Relaxed structures: P-3m1 SiTe2(0001) on P63/mmc Mg(0001)

9 cells of SiTe2(0001) on 13 of Mg(0001), with [2-1-10] along [7-5-20]; the film is strained by −0.3% and −0.3% in the plane and +0.5% along its normal. The learned potential PET-MAD placed the film on the substrate, for up to three pairs of terminations. DFT then relaxed up to 6 Å on each side of the interface, with the rest of the substrate held and the rest of the film rigid, and the same atoms of each slab alone.

The interface (65 Mg, 18 Si and 36 Te atoms), relaxed in r2SCAN+rVV10:
119
Lattice="-3.1418 10.8834 0 -7.8544 -8.1625 0 0 0 35.84" pbc="T T F"
Mg -7.854 -4.534 6.623
Mg -4.713 -4.534 6.623
Mg -9.425 -1.814 6.623
Mg -6.283 -1.814 6.623
Mg -3.142 -1.814 6.623
Mg -7.854 0.907 6.623
Mg -4.713 0.907 6.623
Mg -1.571 0.907 6.623
Mg -9.425 3.628 6.623
Mg -6.283 3.628 6.623
Mg -3.142 3.628 6.623
Mg -4.713 6.349 6.623
Mg -3.142 9.07 6.623
Mg -7.853 -6.35 9.24
Mg -6.282 -3.629 9.24
Mg -7.853 -0.908 9.24
Mg -4.711 -0.908 9.24
Mg -1.57 -0.908 9.24
Mg -9.424 1.813 9.24
Mg -6.282 1.813 9.24
Mg -3.14 1.813 9.24
Mg -7.853 4.534 9.24
Mg -4.711 4.534 9.24
Mg -1.57 4.534 9.24
Mg -6.282 7.254 9.24
Mg -3.14 7.254 9.24
Mg -7.854 -4.535 11.837
Mg -4.713 -4.535 11.837
Mg -9.425 -1.814 11.837
Mg -6.284 -1.814 11.837
Mg -3.142 -1.814 11.837
Mg -7.854 0.907 11.837
Mg -4.713 0.907 11.837
Mg -1.571 0.907 11.837
Mg -9.425 3.628 11.837
Mg -6.284 3.628 11.837
Mg -3.142 3.628 11.837
Mg -4.713 6.349 11.837
Mg -3.142 9.069 11.837
Mg -4.782 -0.892 14.345
Mg -6.286 7.256 14.282
Mg -6.311 -3.688 14.38
Mg -1.605 -0.867 14.387
Mg -3.198 1.855 14.449
Mg -7.844 4.482 14.351
Mg -4.681 4.552 14.404
Mg -3.109 7.304 14.367
Mg -7.887 -6.4 14.46
Mg -7.851 -0.893 14.45
Mg -9.426 1.798 14.455
Mg -6.324 1.825 14.459
Mg -1.541 4.523 14.464
Mg -4.559 -4.637 16.702
Mg -3.293 -1.856 16.687
Mg -4.671 6.537 16.738
Mg -6.377 -2.094 16.913
Mg -4.903 0.727 16.941
Mg -9.469 -1.661 16.967
Mg -1.883 0.927 17.035
Mg -9.187 3.578 16.95
Mg -6.013 3.651 16.967
Mg -3.311 9.334 16.985
Mg -7.71 -4.801 17.088
Mg -3.029 3.833 17.097
Mg -7.886 0.865 17.17
Te -7.866 -7.073 19.079
Te -8.946 -3.382 19.137
Te -3.722 2.015 19.116
Te -6.288 -0.627 19.227
Te -9.941 0.143 19.226
Te -7.427 2.932 19.217
Te -5.311 -4.255 19.281
Te -2.58 -1.635 19.292
Te -4.806 5.596 19.276
Si -6.87 -2.783 21.047
Si -4.178 -0.134 21.02
Si -1.61 2.604 21.021
Si -8.941 4.467 21.021
Si -2.707 6.211 21.034
Si -6.331 7.144 20.968
Si -7.892 0.796 21.106
Si -5.302 3.473 21.072
Si -3.657 9.854 21.063
Te -7.388 -4.918 22.543
Te -4.746 -2.228 22.538
Te -6.864 5.018 22.547
Te -4.24 7.734 22.549
Te -8.457 -1.315 22.588
Te -2.098 0.486 22.556
Te -5.774 1.353 22.592
Te -9.438 2.334 22.594
Te -3.197 4.087 22.556
Te -7.898 -7.115 26.02
Te -5.28 -4.394 26.02
Te -8.945 -3.487 26.02
Te -2.662 -1.673 26.02
Te -6.327 -0.767 26.02
Te -9.992 0.14 26.02
Te -3.709 1.954 26.02
Te -7.374 2.861 26.02
Te -4.756 5.582 26.02
Si -6.847 -2.885 27.649
Si -4.229 -0.164 27.649
Si -7.894 0.743 27.649
Si -1.611 2.557 27.649
Si -5.276 3.464 27.649
Si -8.942 4.371 27.649
Si -2.658 6.185 27.649
Si -6.324 7.092 27.649
Si -3.705 9.813 27.649
Te -7.368 -5.003 29.263
Te -4.75 -2.282 29.263
Te -8.416 -1.375 29.263
Te -2.132 0.439 29.263
Te -5.798 1.346 29.263
Te -9.463 2.253 29.263
Te -3.179 4.067 29.263
Te -6.845 4.973 29.263
Te -4.227 7.694 29.263

The strained slab of P-3m1 SiTe2(0001) alone (18 Si and 36 Te atoms), relaxed in r2SCAN+rVV10:
54
Lattice="-3.1418 10.8834 0 -7.8544 -8.1625 0 0 0 23.04" pbc="T T F"
Te -7.909 -7.085 6.504
Te -5.29 -4.364 6.504
Te -8.956 -3.457 6.504
Te -2.672 -1.643 6.504
Te -6.338 -0.737 6.504
Te -10.003 0.17 6.504
Te -3.72 1.984 6.504
Te -7.385 2.891 6.504
Te -4.767 5.612 6.504
Si -6.856 -2.834 8.111
Si -4.238 -0.113 8.111
Si -7.904 0.794 8.111
Si -1.62 2.608 8.111
Si -5.286 3.515 8.111
Si -8.951 4.422 8.111
Si -2.667 6.236 8.111
Si -6.333 7.143 8.111
Si -3.715 9.864 8.111
Te -7.377 -4.939 9.723
Te -4.759 -2.218 9.723
Te -8.425 -1.311 9.723
Te -2.141 0.503 9.723
Te -5.806 1.41 9.723
Te -9.472 2.317 9.723
Te -3.188 4.131 9.723
Te -6.854 5.038 9.723
Te -4.236 7.759 9.723
Te -7.898 -7.072 13.18
Te -5.279 -4.351 13.18
Te -8.945 -3.444 13.18
Te -2.661 -1.631 13.18
Te -6.327 -0.724 13.18
Te -9.992 0.183 13.18
Te -3.708 1.997 13.18
Te -7.374 2.904 13.18
Te -4.756 5.625 13.18
Si -6.847 -2.841 14.809
Si -4.229 -0.121 14.809
Si -7.894 0.786 14.809
Si -1.611 2.6 14.809
Si -5.276 3.507 14.809
Si -8.942 4.414 14.809
Si -2.658 6.228 14.809
Si -6.323 7.135 14.809
Si -3.705 9.856 14.809
Te -7.368 -4.96 16.423
Te -4.75 -2.239 16.423
Te -8.415 -1.332 16.423
Te -2.132 0.482 16.423
Te -5.797 1.389 16.423
Te -9.463 2.296 16.423
Te -3.179 4.11 16.423
Te -6.845 5.016 16.423
Te -4.226 7.737 16.423
